Relaxed point defects in Zn5Cu2BeAl2Se4S6 (C222)

Each is one defect in a periodic cell, named by the atoms that it adds and removes. Nearby atoms may have rearranged, and its site needn't be the most stable one. Unless it was free, the lattice is the bulk crystal's, which may come from another functional.

As in place of one Se atom (Al8AsBe4Cu8S24Se15Zn20, charge +1), relaxed in HSE06:
80
Lattice="0 0 10.8532 0 10.8305 5.4266 -13.414 2.7076 0" pbc="T T T"
As -11.446 3.566 1.092
S -4.187 1.321 1.341
Cu -5.434 2.743 2.692
Cu -7.978 5.429 2.712
Zn -2.831 5.431 2.707
Be -0.312 2.991 3.05
Zn -10.783 2.859 3.233
Se -1.355 1.409 4.015
Se -12.053 6.648 3.986
Se -1.342 6.845 3.987
S -6.67 1.378 4.13
S -4.159 4.109 4.085
S -6.702 6.782 4.118
S -9.267 9.447 4.079
S -9.162 4.077 4.214
Zn -10.68 10.828 5.325
Al -5.422 5.432 5.411
Al -7.98 8.145 5.391
Zn -2.845 8.127 5.433
Al -5.457 10.869 5.425
Al -7.914 2.704 5.49
Zn -2.867 2.713 5.465
Zn -10.565 5.427 5.516
Zn -0.002 5.421 5.451
S -9.761 12.731 6.468
S -6.618 4.06 6.738
S -9.244 6.883 6.747
S -6.744 9.518 6.705
S -4.165 1.303 6.797
S -4.179 6.74 6.762
Se -1.327 3.953 6.885
Se -12.099 4.156 6.887
Se -1.329 9.38 6.87
Se -12.078 9.586 6.88
Cu -7.865 5.539 7.997
Zn -10.586 2.708 8.119
Zn -2.832 5.408 8.125
Be -0.031 8.108 8.134
Cu -5.446 8.18 8.118
Zn -2.831 10.821 8.102
Cu -5.42 2.686 8.19
Be -0.005 2.693 8.166
Zn -10.62 8.118 8.155
Cu -7.686 10.506 8.483
S -9.133 4.118 9.273
Se -12.068 6.634 9.423
Se -1.344 6.84 9.398
Se -1.293 1.422 9.455
S -4.156 4.104 9.541
S -6.673 6.797 9.547
S -4.166 9.54 9.517
Se -12.153 11.997 9.535
S -6.76 1.366 9.569
S -9.273 9.379 9.585
Al -8.023 2.846 10.729
Zn -10.441 5.383 10.747
Zn -2.848 2.67 10.848
Zn -13.403 8.099 10.816
Zn -2.859 8.104 10.828
Al -5.447 5.411 10.852
Al -7.935 8.105 10.89
Zn -10.562 10.791 10.927
Al -5.418 10.835 10.873
Zn -0.029 10.803 10.942
S -6.741 4.065 12.139
S -4.182 6.72 12.182
S -9.231 6.806 12.185
S -6.688 9.49 12.171
S -9.226 12.222 12.183
Se -1.331 3.949 12.293
Se -1.398 9.35 12.308
Se -12.109 9.508 12.285
Zn -10.591 8.117 13.534
Be -0.053 8.056 13.498
Cu -5.419 8.134 13.573
Cu -7.983 10.825 13.565
Zn -2.807 10.83 13.612
Se -12.123 12.018 14.663
S -4.187 9.54 14.974
Zn -13.352 13.418 16.224

As in place of one Se atom (Al8AsBe4Cu8S24Se15Zn20, charge -1), relaxed in HSE06:
80
Lattice="0 0 10.8532 0 10.8305 5.4266 -13.414 2.7076 0" pbc="T T T"
Zn -13.356 2.769 0.057
S -4.17 1.301 1.328
As -12.098 4.184 1.461
Cu -5.427 2.706 2.705
Zn -10.654 2.768 2.651
Be -13.396 5.402 2.703
Cu -7.996 5.413 2.712
Zn -2.816 5.418 2.7
Se -1.351 1.464 3.993
Se -12.093 6.687 4.007
Se -1.342 6.872 3.977
S -9.226 3.996 4.106
S -4.181 4.118 4.091
S -6.705 6.769 4.115
S -9.242 9.422 4.097
Al -7.964 2.705 5.43
Zn -2.851 2.705 5.427
Zn -10.568 5.407 5.408
Al -5.454 5.413 5.424
Zn 0.001 5.431 5.435
Al -7.964 8.124 5.422
Zn -2.843 8.123 5.431
Al -5.443 10.832 5.425
Zn -10.571 10.859 5.415
S -6.699 4.058 6.736
S -9.238 6.824 6.749
S -6.7 9.475 6.728
S -4.181 1.302 6.76
S -4.177 6.711 6.754
S -9.228 12.229 6.759
Se -1.34 3.965 6.865
Se -12.083 4.158 6.86
Se -1.34 9.361 6.862
Se -12.08 9.597 6.866
Zn -10.605 2.706 8.149
Cu -5.426 2.707 8.147
Be -0.001 2.71 8.136
Cu -7.987 5.417 8.131
Zn -2.812 5.413 8.14
Zn -10.607 8.13 8.129
Cu -5.423 8.123 8.136
Be -0.002 8.131 8.148
Cu -7.984 10.826 8.139
Zn -2.79 10.827 8.13
Se -1.34 1.449 9.388
Se -12.071 6.673 9.383
Se -1.336 6.862 9.41
Se -12.073 12.07 9.417
S -9.227 4.01 9.506
S -4.174 4.114 9.526
S -6.703 6.771 9.539
S -9.234 9.424 9.521
S -4.171 9.53 9.516
S -6.702 12.181 9.544
Al -7.978 2.705 10.847
Zn -2.825 2.698 10.844
Al -5.456 5.412 10.85
Zn 0.001 5.382 10.84
Zn -2.844 8.118 10.848
Al -5.443 10.832 10.848
Zn -13.411 13.535 10.83
Zn -10.621 5.351 10.91
Al -7.964 8.122 10.854
Zn -10.577 10.822 10.854
S -6.71 4.06 12.156
S -4.188 6.723 12.179
S -9.225 6.832 12.175
S -6.704 9.486 12.153
S -9.239 12.231 12.183
Se -1.349 3.964 12.302
Se -1.332 9.368 12.287
Se -12.085 9.554 12.289
Zn -10.6 8.099 13.564
Cu -5.432 8.13 13.564
Be -13.407 10.819 13.557
Cu -7.99 10.828 13.569
Zn -2.805 10.83 13.559
Se -12.1 12.083 14.823
S -4.174 9.528 14.945
S -6.704 12.18 14.972

As in place of one Se atom (Al8AsBe4Cu8S24Se15Zn20, atomic moments summing to 0.6 μB), relaxed in HSE06:
80
Lattice="0 0 10.8532 0 10.8305 5.4266 -13.414 2.7076 0" pbc="T T T"
S -4.17 1.304 1.326
As -12.204 4.16 1.449
Zn -10.528 2.793 2.62
Cu -5.424 2.707 2.71
Be -0.032 2.74 2.733
Cu -7.978 5.42 2.716
Zn -2.829 5.427 2.715
Se -1.359 1.465 3.989
Se -12.088 6.701 3.983
Se -1.327 6.865 3.971
S -9.224 4.028 4.106
S -4.175 4.113 4.099
S -6.705 6.774 4.128
S -9.244 9.427 4.094
Zn -0.003 0.02 5.413
Al -7.956 2.709 5.427
Zn -2.847 2.717 5.442
Zn -10.582 5.425 5.416
Al -5.448 5.415 5.43
Zn -13.411 8.137 5.436
Al -7.972 8.123 5.43
Zn -2.845 8.11 5.418
Zn -10.58 10.826 5.425
Al -5.438 10.822 5.424
S -6.703 4.061 6.738
S -6.704 9.473 6.73
S -9.216 12.222 6.739
S -4.183 1.303 6.75
S -4.172 6.716 6.759
S -9.248 6.816 6.762
Se -1.321 3.969 6.884
Se -12.078 4.159 6.873
Se -1.347 9.367 6.853
Se -12.074 9.564 6.901
Zn -10.607 2.691 8.137
Cu -5.419 2.711 8.139
Be -0.007 2.687 8.148
Cu -7.987 5.415 8.135
Zn -2.807 5.42 8.143
Cu -5.426 8.119 8.139
Be 0 8.144 8.124
Cu -7.986 10.817 8.141
Zn -2.808 10.826 8.132
Zn -10.607 8.088 8.173
Se -12.07 12.169 9.334
Se -1.359 1.434 9.379
Se -1.314 6.873 9.401
S -9.219 3.985 9.51
S -4.168 4.117 9.522
Se -12.079 6.602 9.475
S -6.713 6.77 9.544
S -9.249 9.424 9.521
S -4.17 9.524 9.517
S -6.709 12.183 9.539
Zn -0.001 0.007 10.839
Al -7.935 2.69 10.839
Zn -2.836 2.702 10.846
Al -5.448 5.418 10.848
Zn -2.837 8.12 10.846
Al -5.447 10.829 10.843
Zn -10.578 10.871 10.811
Zn -10.506 5.333 10.906
Zn -0.006 5.411 10.858
Al -7.965 8.126 10.853
S -6.703 4.061 12.155
S -4.18 6.73 12.177
S -9.23 6.821 12.192
S -6.705 9.48 12.155
S -9.241 12.234 12.172
Se -1.358 3.983 12.302
Se -1.321 9.379 12.28
Se -12.074 9.591 12.262
Be -13.41 10.824 13.549
Zn -2.824 10.816 13.542
Zn -10.605 8.134 13.553
Cu -5.431 8.125 13.566
Cu -7.991 10.826 13.561
Se -12.09 12.068 14.822
S -4.17 9.519 14.943
S -6.689 12.169 14.956
